Relaxed structures from a DFT study of O on C's site at the Si core of the basal 30° Shockley partial in SiC (P63mc)

They can include metastable forms and reference structures, such as a clean host or a free molecule. Learned potentials proposed many of the starting structures, and made any amorphous part.

The defect in the perfect supercell (C447OSi448), relaxed in r2SCAN:
896
Lattice="18.6574 -20.1532 -1.5388 18.6574 20.1532 1.5388 0 0 12.3107" pbc="T T T"
Si 17.761 -17.609 0.02
C 17.756 -15.719 0.005
Si 15.984 -15.106 0.007
Si 21.316 -15.118 0.002
C 15.987 -13.22 0.005
C 21.321 -13.229 0.002
Si 14.211 -12.592 0.004
Si 19.543 -12.596 0.005
Si 24.875 -12.6 0
C 14.214 -10.698 0.002
C 19.546 -10.701 0.003
C 24.876 -10.705 0.001
Si 10.662 -10.079 0
Si 15.992 -10.076 0.003
Si 21.322 -10.079 0.002
Si 26.653 -10.08 0
C 10.664 -8.19 -0.001
C 15.993 -8.188 0.001
C 21.323 -8.19 0.001
C 26.653 -8.191 0.001
Si 7.114 -7.564 -0.004
Si 12.44 -7.558 0
Si 17.77 -7.557 0.002
Si 23.1 -7.559 0.001
Si 28.43 -7.559 0.001
C 7.12 -5.671 -0.006
C 12.442 -5.663 -0.001
C 17.77 -5.663 0.001
C 23.1 -5.664 0.001
C 28.43 -5.664 0.002
Si 5.346 -5.052 -0.009
Si 10.667 -5.041 -0.003
Si 15.994 -5.039 0
Si 21.323 -5.04 0.001
Si 26.653 -5.04 0.002
Si 31.983 -5.038 0.001
C 5.358 -3.165 -0.014
C 10.668 -3.152 -0.004
C 15.994 -3.15 -0.001
C 21.323 -3.151 0.001
C 26.652 -3.152 0.003
C 31.982 -3.151 0.003
Si 3.592 -2.539 -0.023
Si 8.893 -2.522 -0.007
Si 14.218 -2.519 -0.002
Si 19.546 -2.52 0
Si 24.875 -2.52 0.002
Si 30.204 -2.519 0.003
C 8.892 -0.627 -0.008
C 14.217 -0.624 -0.002
C 19.545 -0.625 0
C 24.873 -0.626 0.002
C 30.198 -0.624 0.003
C 35.528 -0.642 0.035
Si 21.322 -0.001 0.001
Si 26.65 -0.001 0.003
Si 31.973 0.001 0.006
Si 37.287 0.018 0.164
O 1.35 -0.991 1.117
Si 20.406 -17.64 1.544
C 15.098 -15.732 1.549
C 20.429 -15.743 1.536
Si 18.646 -15.114 1.55
C 13.323 -13.224 1.543
C 18.655 -13.224 1.545
C 23.985 -13.234 1.537
Si 16.877 -12.592 1.544
Si 22.209 -12.599 1.54
C 11.549 -10.701 1.54
C 16.88 -10.698 1.542
C 22.211 -10.703 1.54
Si 13.325 -10.075 1.541
Si 18.657 -10.077 1.542
Si 23.987 -10.08 1.54
C 8 -8.193 1.537
C 13.328 -8.187 1.539
C 18.658 -8.188 1.541
C 23.988 -8.191 1.54
C 29.319 -8.189 1.539
Si 9.777 -7.56 1.538
Si 15.105 -7.557 1.54
Si 20.435 -7.558 1.54
Si 25.765 -7.559 1.54
C 9.779 -5.666 1.536
C 15.106 -5.662 1.539
C 20.435 -5.663 1.54
C 25.765 -5.664 1.541
C 31.095 -5.662 1.54
Si 8.005 -5.045 1.534
Si 13.33 -5.039 1.538
Si 18.659 -5.039 1.54
Si 23.988 -5.04 1.54
Si 29.318 -5.039 1.541
C 8.007 -3.156 1.533
C 13.33 -3.151 1.537
C 18.658 -3.151 1.539
C 23.987 -3.152 1.541
C 29.317 -3.151 1.542
Si 6.234 -2.527 1.529
Si 11.555 -2.52 1.536
Si 16.882 -2.519 1.538
Si 22.211 -2.52 1.54
Si 27.54 -2.52 1.542
Si 32.865 -2.516 1.543
C 6.234 -0.631 1.527
C 11.553 -0.625 1.535
C 16.881 -0.624 1.538
C 22.21 -0.625 1.54
C 27.536 -0.625 1.542
C 32.846 -0.622 1.545
Si 2.793 -0.058 1.475
Si 8.008 -0.004 1.533
Si 13.329 -0.001 1.536
Si 18.657 -0.001 1.539
Si 23.986 -0.002 1.541
Si 29.312 -0.001 1.544
C 2.63 1.821 1.532
C 7.998 1.885 1.535
C 13.328 1.888 1.537
C 18.657 1.888 1.539
C 23.986 1.887 1.541
C 29.314 1.888 1.544
Si 4.432 2.493 1.533
Si 9.775 2.518 1.536
Si 15.104 2.519 1.538
Si 20.433 2.519 1.539
Si 25.762 2.518 1.542
Si 31.091 2.52 1.547
C 4.43 4.393 1.537
C 9.772 4.412 1.537
C 15.103 4.414 1.538
C 20.433 4.414 1.539
C 25.763 4.413 1.542
C 31.092 4.415 1.546
Si 7.995 5.035 1.537
Si 13.327 5.038 1.538
Si 18.657 5.038 1.538
Si 23.987 5.036 1.54
Si 29.316 5.037 1.544
C 7.995 6.924 1.539
C 13.326 6.926 1.538
C 18.657 6.927 1.538
C 23.987 6.925 1.539
C 29.317 6.926 1.542
Si 11.549 7.557 1.538
Si 16.88 7.557 1.538
Si 22.211 7.555 1.538
Si 27.541 7.556 1.54
C 22.212 9.45 1.536
C 11.55 9.452 1.539
C 16.88 9.452 1.537
C 27.542 9.45 1.538
Si 13.326 10.076 1.538
Si 18.657 10.075 1.536
Si 23.99 10.07 1.535
C 13.327 11.965 1.539
C 18.658 11.964 1.535
C 23.994 11.957 1.532
Si 15.104 12.596 1.537
Si 20.437 12.587 1.532
C 15.104 14.491 1.538
C 20.441 14.48 1.532
Si 18.659 15.098 1.527
C 18.663 16.989 1.528
Si 16.878 17.626 1.549
C 18.614 -18.167 1.589
Si 34.618 -0.001 1.559
C 34.644 1.892 1.551
Si 37.157 0.121 3.009
Si 19.631 17.515 3.016
Si 17.745 -17.596 3.112
C 17.751 -15.707 3.102
Si 15.98 -15.101 3.091
Si 21.317 -15.119 3.077
C 15.984 -13.216 3.084
C 21.32 -13.229 3.079
Si 14.21 -12.59 3.082
Si 19.544 -12.594 3.083
Si 24.874 -12.6 3.077
C 14.213 -10.697 3.08
C 19.546 -10.7 3.081
C 24.876 -10.705 3.078
Si 10.661 -10.078 3.079
Si 15.991 -10.075 3.081
Si 21.322 -10.078 3.08
Si 26.652 -10.079 3.078
C 10.663 -8.189 3.078
C 15.993 -8.187 3.079
C 21.323 -8.19 3.079
C 26.653 -8.191 3.079
Si 7.113 -7.563 3.076
Si 12.44 -7.558 3.078
Si 17.77 -7.557 3.079
Si 23.1 -7.559 3.079
Si 28.43 -7.558 3.079
C 7.117 -5.669 3.074
C 12.442 -5.663 3.077
C 17.77 -5.663 3.079
C 23.1 -5.664 3.079
C 28.43 -5.664 3.08
Si 5.343 -5.05 3.072
Si 10.666 -5.041 3.076
Si 15.994 -5.039 3.078
Si 21.323 -5.04 3.079
Si 26.653 -5.04 3.08
Si 31.983 -5.037 3.079
C 5.347 -3.161 3.069
C 10.667 -3.152 3.075
C 15.994 -3.15 3.077
C 21.323 -3.151 3.079
C 26.652 -3.151 3.081
C 31.981 -3.148 3.082
Si 3.573 -2.549 3.074
Si 8.891 -2.522 3.073
Si 14.218 -2.519 3.076
Si 19.547 -2.52 3.078
Si 24.875 -2.52 3.08
Si 30.204 -2.518 3.082
C 3.551 -0.652 3.054
C 8.89 -0.627 3.073
C 14.217 -0.624 3.075
C 19.546 -0.625 3.078
C 24.873 -0.626 3.08
C 30.195 -0.624 3.085
C 35.434 -0.617 3.121
Si 5.34 -0.011 3.065
Si 10.666 -0.002 3.074
Si 15.993 -0.001 3.076
Si 21.322 -0.001 3.079
Si 26.65 -0.002 3.081
Si 31.969 0.002 3.09
C 5.325 1.876 3.072
C 10.662 1.887 3.075
C 15.992 1.888 3.077
C 21.321 1.888 3.079
C 26.65 1.887 3.081
C 31.976 1.891 3.087
Si 7.105 2.514 3.072
Si 12.439 2.519 3.076
Si 17.769 2.519 3.077
Si 23.098 2.518 3.079
Si 28.427 2.519 3.083
Si 33.753 2.525 3.091
C 7.104 4.409 3.075
C 12.438 4.414 3.076
C 17.768 4.414 3.077
C 23.098 4.413 3.079
C 28.427 4.414 3.083
Si 5.325 5.028 3.076
Si 10.661 5.037 3.076
Si 15.992 5.038 3.077
Si 21.322 5.037 3.078
Si 26.651 5.036 3.081
Si 31.98 5.04 3.085
C 10.661 6.925 3.077
C 15.992 6.927 3.077
C 21.322 6.926 3.077
C 26.652 6.925 3.079
Si 8.884 7.556 3.077
Si 14.215 7.558 3.077
Si 19.545 7.557 3.076
Si 24.876 7.555 3.078
Si 30.205 7.558 3.081
C 24.877 9.449 3.076
C 8.884 9.45 3.078
C 14.215 9.453 3.077
C 19.546 9.452 3.075
Si 10.661 10.075 3.078
Si 15.992 10.076 3.076
Si 21.324 10.072 3.075
Si 26.655 10.072 3.077
C 15.993 11.966 3.076
C 21.327 11.961 3.074
Si 12.438 12.596 3.078
Si 17.77 12.595 3.074
Si 23.111 12.58 3.073
C 17.77 14.491 3.071
C 23.123 14.467 3.07
Si 15.989 15.115 3.078
Si 21.353 15.071 3.07
C 21.384 16.942 3.065
C 15.988 17.001 3.081
C 0.855 -0.595 4.546
Si 18.645 -20.142 4.59
C 18.648 -18.255 4.627
Si 20.425 -17.633 4.615
C 15.094 -15.732 4.63
C 20.428 -15.737 4.616
Si 18.65 -15.104 4.629
C 13.323 -13.224 4.622
C 18.657 -13.218 4.625
C 23.986 -13.23 4.616
Si 16.878 -12.591 4.622
Si 22.209 -12.598 4.618
C 11.549 -10.7 4.618
C 16.88 -10.698 4.62
C 22.21 -10.703 4.618
Si 13.326 -10.076 4.619
Si 18.657 -10.076 4.62
Si 23.987 -10.08 4.617
C 7.999 -8.191 4.616
C 13.328 -8.187 4.618
C 18.658 -8.188 4.618
C 23.988 -8.191 4.617
C 29.319 -8.189 4.617
Si 9.776 -7.559 4.616
Si 15.105 -7.557 4.618
Si 20.435 -7.558 4.618
Si 25.765 -7.559 4.617
C 9.778 -5.664 4.615
C 15.106 -5.662 4.617
C 20.435 -5.663 4.618
C 25.765 -5.664 4.618
C 31.096 -5.662 4.618
Si 8.002 -5.042 4.613
Si 13.33 -5.039 4.616
Si 18.659 -5.039 4.617
Si 23.988 -5.04 4.618
Si 29.318 -5.039 4.619
C 8.002 -3.153 4.612
C 13.33 -3.15 4.615
C 18.659 -3.151 4.617
C 23.987 -3.152 4.619
C 29.317 -3.15 4.621
Si 6.226 -2.525 4.611
Si 11.554 -2.52 4.614
Si 16.882 -2.519 4.616
Si 22.211 -2.52 4.618
Si 27.54 -2.52 4.62
Si 32.869 -2.512 4.622
C 6.218 -0.631 4.606
C 11.553 -0.625 4.613
C 16.881 -0.624 4.615
C 22.21 -0.625 4.618
C 27.535 -0.625 4.621
C 32.838 -0.619 4.64
Si 2.638 0.001 4.585
Si 7.997 -0.003 4.609
Si 13.329 -0.001 4.614
Si 18.658 -0.001 4.616
Si 23.986 -0.002 4.619
Si 29.311 -0.001 4.625
Si 34.609 0.01 4.647
C 2.657 1.886 4.608
C 7.994 1.885 4.611
C 13.327 1.888 4.615
C 18.657 1.888 4.616
C 23.986 1.887 4.619
C 29.313 1.888 4.624
C 34.631 1.902 4.638
Si 4.434 2.514 4.611
Si 9.772 2.517 4.613
Si 15.104 2.519 4.615
Si 20.433 2.519 4.617
Si 25.763 2.518 4.62
Si 31.09 2.521 4.626
C 4.438 4.408 4.615
C 9.771 4.412 4.614
C 15.103 4.414 4.615
C 20.433 4.414 4.617
C 25.763 4.413 4.62
C 31.091 4.416 4.624
Si 7.993 5.034 4.614
Si 13.326 5.038 4.615
Si 18.657 5.038 4.616
Si 23.987 5.036 4.618
Si 29.316 5.038 4.622
C 7.994 6.923 4.615
C 13.326 6.927 4.616
C 18.657 6.927 4.615
C 23.987 6.925 4.617
C 29.316 6.927 4.62
Si 11.549 7.557 4.616
Si 16.88 7.558 4.615
Si 22.211 7.555 4.616
Si 27.541 7.556 4.618
C 11.55 9.452 4.616
C 16.881 9.453 4.615
C 22.212 9.45 4.615
C 27.542 9.45 4.617
Si 13.327 10.077 4.616
Si 18.657 10.076 4.614
Si 23.99 10.07 4.616
C 13.327 11.965 4.616
C 18.659 11.965 4.612
C 23.993 11.958 4.616
Si 15.103 12.598 4.615
Si 20.436 12.592 4.613
C 15.103 14.492 4.616
C 20.439 14.488 4.608
Si 18.665 15.127 4.597
C 18.678 17.05 4.569
Si 16.871 17.658 4.612
Si 5.333 -5.04 6.15
C 5.331 -3.152 6.146
Si 3.552 -2.518 6.144
C 3.539 -0.624 6.13
C 8.886 -0.626 6.148
Si 5.321 -0.003 6.141
C 5.326 1.885 6.148
Si 17.772 12.604 6.148
C 17.776 14.507 6.141
C 23.102 14.489 6.148
Si 21.324 15.114 6.15
C 21.321 17.005 6.144
Si 19.545 17.667 6.126
Si 17.765 -17.632 6.169
C 17.765 -15.736 6.166
Si 15.988 -15.113 6.166
Si 21.319 -15.117 6.156
C 15.99 -13.224 6.162
C 21.321 -13.228 6.158
Si 14.213 -12.594 6.16
Si 19.545 -12.593 6.162
Si 24.875 -12.599 6.155
C 14.215 -10.7 6.158
C 19.546 -10.699 6.16
C 24.876 -10.704 6.156
Si 10.662 -10.078 6.156
Si 15.992 -10.076 6.159
Si 21.323 -10.078 6.158
Si 26.653 -10.079 6.156
C 10.663 -8.189 6.155
C 15.993 -8.188 6.157
C 21.323 -8.189 6.157
C 26.653 -8.19 6.156
Si 7.11 -7.559 6.153
Si 12.44 -7.558 6.156
Si 17.77 -7.557 6.157
Si 23.1 -7.559 6.157
Si 28.43 -7.558 6.156
C 7.11 -5.664 6.151
C 12.441 -5.663 6.155
C 17.771 -5.663 6.156
C 23.1 -5.664 6.157
C 28.43 -5.664 6.157
Si 10.665 -5.04 6.153
Si 15.994 -5.039 6.155
Si 21.323 -5.04 6.157
Si 26.653 -5.04 6.157
Si 31.985 -5.037 6.157
C 10.665 -3.151 6.152
C 15.995 -3.15 6.155
C 21.323 -3.151 6.156
C 26.652 -3.152 6.159
C 31.984 -3.15 6.16
Si 8.889 -2.521 6.15
Si 14.219 -2.519 6.153
Si 19.547 -2.52 6.156
Si 24.875 -2.52 6.158
Si 30.205 -2.518 6.161
C 14.218 -0.624 6.152
C 19.545 -0.625 6.155
C 24.873 -0.626 6.158
C 30.193 -0.624 6.168
C 35.527 -0.617 6.165
Si 10.663 -0.002 6.151
Si 15.994 -0.001 6.154
Si 21.322 -0.001 6.156
Si 26.649 -0.002 6.16
Si 31.965 0.002 6.173
C 10.661 1.887 6.152
C 15.992 1.888 6.154
C 21.321 1.888 6.156
C 26.65 1.887 6.16
C 31.973 1.891 6.169
Si 7.104 2.516 6.15
Si 12.438 2.519 6.153
Si 17.769 2.519 6.155
Si 23.098 2.518 6.157
Si 28.426 2.519 6.162
Si 33.748 2.526 6.172
C 7.105 4.411 6.153
C 12.438 4.414 6.154
C 17.768 4.414 6.155
C 23.098 4.413 6.157
C 28.427 4.414 6.161
Si 5.327 5.034 6.154
Si 10.66 5.037 6.153
Si 15.992 5.038 6.154
Si 21.322 5.037 6.156
Si 26.651 5.036 6.159
Si 31.978 5.041 6.164
C 10.661 6.925 6.154
C 15.992 6.927 6.154
C 21.322 6.926 6.155
C 26.652 6.925 6.157
Si 8.883 7.555 6.154
Si 14.215 7.559 6.154
Si 19.545 7.558 6.154
Si 24.876 7.555 6.156
Si 30.205 7.558 6.159
C 24.877 9.449 6.155
C 8.884 9.45 6.155
C 14.216 9.454 6.154
C 19.546 9.453 6.153
Si 10.661 10.075 6.155
Si 15.993 10.079 6.154
Si 21.323 10.075 6.153
Si 26.654 10.073 6.155
C 15.995 11.97 6.153
C 21.324 11.964 6.152
Si 12.438 12.597 6.156
Si 23.102 12.593 6.152
Si 15.992 15.122 6.152
C 15.996 17.007 6.153
C 18.656 -18.263 7.706
Si 20.432 -17.636 7.695
C 15.1 -15.739 7.705
C 20.432 -15.741 7.697
Si 18.654 -15.117 7.703
C 13.325 -13.226 7.699
C 18.656 -13.226 7.7
C 23.987 -13.23 7.695
Si 16.879 -12.595 7.7
Si 22.21 -12.598 7.696
C 11.55 -10.701 7.695
C 16.881 -10.7 7.697
C 22.211 -10.703 7.696
Si 13.327 -10.077 7.696
Si 18.657 -10.076 7.698
Si 23.988 -10.08 7.695
C 7.998 -8.19 7.692
C 13.328 -8.188 7.695
C 18.658 -8.188 7.696
C 23.988 -8.191 7.695
C 29.319 -8.189 7.695
Si 9.775 -7.559 7.693
Si 15.105 -7.557 7.695
Si 20.435 -7.558 7.696
Si 25.765 -7.559 7.695
C 9.776 -5.664 7.692
C 15.106 -5.662 7.694
C 20.435 -5.663 7.695
C 25.765 -5.665 7.696
C 31.096 -5.662 7.695
Si 7.999 -5.04 7.69
Si 13.33 -5.039 7.693
Si 18.659 -5.039 7.695
Si 23.988 -5.04 7.696
Si 29.318 -5.039 7.697
C 7.999 -3.151 7.688
C 13.331 -3.15 7.692
C 18.659 -3.151 7.694
C 23.987 -3.152 7.696
C 29.317 -3.151 7.699
Si 6.221 -2.521 7.685
Si 11.555 -2.52 7.69
Si 16.882 -2.519 7.694
Si 22.211 -2.52 7.695
Si 27.54 -2.52 7.698
Si 32.873 -2.516 7.699
C 0.881 -0.616 7.689
C 6.216 -0.627 7.68
C 11.555 -0.625 7.688
C 16.881 -0.624 7.693
C 22.209 -0.625 7.695
C 27.535 -0.625 7.7
C 32.869 -0.622 7.705
Si 2.657 0 7.68
Si 7.996 -0.003 7.685
Si 13.33 -0.001 7.69
Si 18.658 -0.001 7.694
Si 23.985 -0.002 7.697
Si 29.311 -0.001 7.704
Si 34.648 0.003 7.708
C 2.662 1.889 7.69
C 7.995 1.886 7.689
C 13.328 1.888 7.691
C 18.657 1.888 7.694
C 23.985 1.887 7.696
C 29.313 1.888 7.703
C 34.644 1.892 7.708
Si 4.438 2.517 7.689
Si 9.773 2.518 7.69
Si 15.104 2.52 7.693
Si 20.433 2.519 7.695
Si 25.762 2.518 7.698
Si 31.089 2.521 7.706
C 4.44 4.411 7.693
C 9.772 4.412 7.692
C 15.103 4.414 7.693
C 20.433 4.414 7.694
C 25.762 4.413 7.697
C 31.09 4.416 7.703
Si 7.994 5.035 7.692
Si 13.326 5.038 7.692
Si 18.657 5.038 7.694
Si 23.986 5.036 7.696
Si 29.315 5.038 7.7
C 7.995 6.924 7.693
C 13.326 6.927 7.693
C 18.657 6.927 7.693
C 23.987 6.925 7.695
C 29.316 6.927 7.698
Si 11.549 7.557 7.693
Si 16.88 7.559 7.693
Si 22.21 7.557 7.693
Si 27.541 7.556 7.696
C 11.55 9.452 7.694
C 16.881 9.454 7.692
C 22.212 9.452 7.692
C 27.542 9.451 7.694
Si 13.327 10.077 7.693
Si 18.657 10.079 7.691
Si 23.989 10.074 7.692
C 13.328 11.966 7.694
C 18.658 11.97 7.688
C 23.99 11.963 7.691
Si 15.105 12.599 7.692
Si 20.435 12.598 7.69
C 15.106 14.494 7.692
C 20.436 14.493 7.687
Si 18.662 15.128 7.684
C 18.662 17.019 7.673
Si 16.88 17.643 7.692
Si 17.772 -17.642 9.249
C 17.766 -15.742 9.242
Si 15.99 -15.116 9.242
Si 21.32 -15.119 9.235
C 15.991 -13.226 9.239
C 21.321 -13.23 9.236
Si 14.214 -12.595 9.238
Si 19.545 -12.596 9.237
Si 24.875 -12.6 9.234
C 14.215 -10.7 9.235
C 19.546 -10.701 9.236
C 24.876 -10.705 9.234
Si 10.662 -10.079 9.233
Si 15.992 -10.077 9.236
Si 21.323 -10.079 9.235
Si 26.653 -10.08 9.234
C 10.664 -8.19 9.232
C 15.993 -8.188 9.234
C 21.323 -8.19 9.235
C 26.653 -8.191 9.234
Si 7.11 -7.56 9.23
Si 12.441 -7.558 9.233
Si 17.77 -7.557 9.235
Si 23.1 -7.559 9.234
Si 28.43 -7.559 9.234
C 7.111 -5.665 9.229
C 12.442 -5.663 9.232
C 17.77 -5.663 9.234
C 23.1 -5.664 9.235
C 28.43 -5.664 9.235
Si 5.334 -5.041 9.227
Si 10.666 -5.04 9.23
Si 15.994 -5.039 9.233
Si 21.323 -5.04 9.234
Si 26.653 -5.04 9.235
Si 31.985 -5.038 9.234
C 5.335 -3.152 9.224
C 10.668 -3.152 9.228
C 15.994 -3.15 9.232
C 21.323 -3.151 9.234
C 26.652 -3.152 9.236
C 31.985 -3.149 9.238
Si 3.556 -2.519 9.222
Si 8.893 -2.521 9.224
Si 14.218 -2.519 9.231
Si 19.546 -2.52 9.233
Si 24.875 -2.521 9.235
Si 30.207 -2.519 9.238
C 3.551 -0.625 9.219
C 8.895 -0.626 9.219
C 14.217 -0.624 9.23
C 19.545 -0.625 9.233
C 24.872 -0.626 9.236
C 30.204 -0.624 9.24
C 35.538 -0.622 9.247
Si 5.332 -0.003 9.221
Si 10.668 -0.001 9.225
Si 15.993 -0.001 9.232
Si 21.322 -0.001 9.234
Si 26.648 -0.001 9.237
Si 31.983 0 9.244
C 5.331 1.885 9.227
C 10.663 1.888 9.229
C 15.992 1.888 9.232
C 21.321 1.888 9.234
C 26.649 1.887 9.238
C 31.981 1.889 9.244
Si 7.108 2.517 9.228
Si 12.44 2.519 9.23
Si 17.769 2.519 9.232
Si 23.098 2.518 9.235
Si 28.425 2.519 9.24
Si 33.76 2.518 9.248
C 7.106 4.411 9.231
C 12.438 4.414 9.231
C 17.768 4.414 9.232
C 23.098 4.413 9.234
C 28.426 4.414 9.238
Si 5.329 5.035 9.231
Si 10.661 5.037 9.231
Si 15.992 5.038 9.232
Si 21.321 5.037 9.233
Si 26.651 5.037 9.236
Si 31.981 5.038 9.241
C 10.661 6.926 9.232
C 15.992 6.927 9.232
C 21.322 6.926 9.232
C 26.651 6.925 9.235
Si 8.883 7.556 9.232
Si 14.215 7.558 9.232
Si 19.545 7.558 9.231
Si 24.875 7.556 9.233
Si 30.206 7.557 9.236
C 8.884 9.45 9.233
C 14.216 9.454 9.232
C 19.546 9.454 9.23
C 24.877 9.451 9.231
Si 10.661 10.075 9.233
Si 15.993 10.078 9.231
Si 21.323 10.076 9.23
Si 26.654 10.074 9.232
C 15.994 11.968 9.231
C 21.324 11.965 9.229
Si 12.439 12.596 9.233
Si 17.771 12.602 9.228
Si 23.101 12.595 9.229
C 17.773 14.499 9.224
C 23.102 14.49 9.227
Si 15.994 15.12 9.231
Si 21.325 15.116 9.226
C 15.995 17.007 9.234
C 21.323 17.005 9.223
Si 19.546 17.645 9.222
Si 0.002 0.003 9.258
C 6.249 -0.63 10.745
C 18.661 -18.254 10.799
Si 20.427 -17.64 10.767
C 15.098 -15.737 10.78
C 20.432 -15.746 10.777
Si 18.652 -15.114 10.779
C 13.324 -13.226 10.776
C 18.657 -13.225 10.776
C 23.985 -13.234 10.774
Si 16.879 -12.594 10.777
Si 22.209 -12.599 10.774
C 11.55 -10.701 10.773
C 16.88 -10.7 10.775
C 22.211 -10.704 10.774
Si 13.327 -10.077 10.773
Si 18.657 -10.077 10.775
Si 23.987 -10.08 10.773
C 8 -8.192 10.768
C 13.328 -8.188 10.772
C 18.658 -8.188 10.774
C 23.988 -8.191 10.773
C 29.319 -8.19 10.772
Si 9.777 -7.56 10.77
Si 15.105 -7.557 10.773
Si 20.435 -7.558 10.773
Si 25.765 -7.559 10.773
C 9.779 -5.666 10.768
C 15.106 -5.663 10.772
C 20.435 -5.664 10.773
C 25.765 -5.665 10.774
C 31.096 -5.663 10.773
Si 8.005 -5.043 10.766
Si 13.33 -5.039 10.771
Si 18.659 -5.039 10.773
Si 23.988 -5.041 10.773
Si 29.318 -5.04 10.774
C 8.009 -3.155 10.763
C 13.331 -3.151 10.77
C 18.658 -3.151 10.772
C 23.987 -3.152 10.774
C 29.317 -3.151 10.775
Si 6.237 -2.525 10.757
Si 11.555 -2.52 10.767
Si 16.882 -2.519 10.771
Si 22.211 -2.52 10.773
Si 27.54 -2.52 10.775
Si 32.874 -2.518 10.777
C 0.871 -0.604 10.826
C 11.554 -0.625 10.766
C 16.881 -0.624 10.771
C 22.209 -0.625 10.773
C 27.537 -0.625 10.775
C 32.874 -0.623 10.784
Si 2.663 -0.005 10.765
Si 8.014 -0.002 10.757
Si 13.329 -0.001 10.769
Si 18.657 -0.001 10.772
Si 23.985 -0.002 10.774
Si 29.313 -0.001 10.777
Si 34.658 -0.004 10.791
C 2.667 1.885 10.771
C 8 1.887 10.767
C 13.328 1.888 10.769
C 18.657 1.888 10.772
C 23.985 1.887 10.774
C 29.314 1.888 10.778
C 34.651 1.885 10.788
Si 4.442 2.515 10.767
Si 9.775 2.519 10.768
Si 15.104 2.519 10.77
Si 20.433 2.519 10.772
Si 25.762 2.518 10.775
Si 31.092 2.52 10.78
C 4.441 4.409 10.77
C 9.773 4.413 10.77
C 15.103 4.414 10.771
C 20.433 4.414 10.772
C 25.762 4.413 10.775
C 31.091 4.415 10.779
Si 7.995 5.036 10.77
Si 13.327 5.038 10.77
Si 18.657 5.038 10.771
Si 23.986 5.036 10.773
Si 29.316 5.037 10.777
C 7.995 6.924 10.771
C 13.326 6.927 10.771
C 18.657 6.927 10.77
C 23.987 6.925 10.772
C 29.317 6.926 10.775
Si 11.549 7.557 10.771
Si 16.88 7.558 10.77
Si 22.211 7.556 10.771
Si 27.541 7.556 10.773
C 11.55 9.452 10.771
C 16.881 9.453 10.77
C 22.212 9.451 10.769
C 27.542 9.45 10.771
Si 13.327 10.077 10.771
Si 18.658 10.077 10.768
Si 23.989 10.074 10.769
C 13.328 11.965 10.771
C 18.659 11.966 10.766
C 23.99 11.963 10.768
Si 15.104 12.597 10.77
Si 20.436 12.596 10.767
C 15.105 14.492 10.77
C 20.437 14.491 10.766
Si 18.662 15.121 10.765
C 18.663 17.011 10.767
Si 16.884 17.639 10.774
C 3.641 -0.638 12.259
Si 5.383 -0.003 12.279
Si 10.667 -0.002 12.306
Si 15.993 -0.001 12.309
C 5.337 1.883 12.304
C 10.663 1.887 12.307
C 15.992 1.888 12.309
C 21.321 1.888 12.312
C 26.65 1.887 12.314
C 31.979 1.89 12.319
Si 7.112 2.52 12.307
Si 12.44 2.519 12.308
Si 17.769 2.519 12.31
Si 23.098 2.518 12.312
Si 28.427 2.519 12.316
Si 33.757 2.52 12.323
C 7.107 4.412 12.309
C 12.438 4.414 12.309
C 17.768 4.414 12.31
C 23.098 4.413 12.312
C 28.427 4.414 12.315
Si 5.326 5.029 12.31
Si 10.661 5.037 12.309
Si 15.992 5.038 12.31
Si 21.322 5.037 12.311
Si 26.651 5.036 12.314
Si 31.98 5.038 12.317
C 10.661 6.926 12.31
C 15.992 6.927 12.309
C 21.322 6.926 12.31
C 26.652 6.925 12.312
Si 8.884 7.556 12.31
Si 14.215 7.558 12.31
Si 19.545 7.557 12.309
Si 24.876 7.555 12.31
Si 30.206 7.557 12.313
C 24.878 9.449 12.308
C 8.884 9.45 12.311
C 14.215 9.452 12.31
C 19.546 9.452 12.308
Si 10.661 10.075 12.311
Si 15.992 10.076 12.309
Si 21.324 10.073 12.307
Si 26.655 10.073 12.309
C 15.993 11.965 12.309
C 21.325 11.961 12.305
Si 12.438 12.596 12.311
Si 17.77 12.594 12.305
Si 23.103 12.591 12.306
C 17.771 14.488 12.301
C 23.105 14.487 12.305
Si 15.993 15.114 12.309
Si 21.327 15.112 12.304
C 15.997 17.002 12.314
C 21.328 17.003 12.304
Si 19.55 17.654 12.307
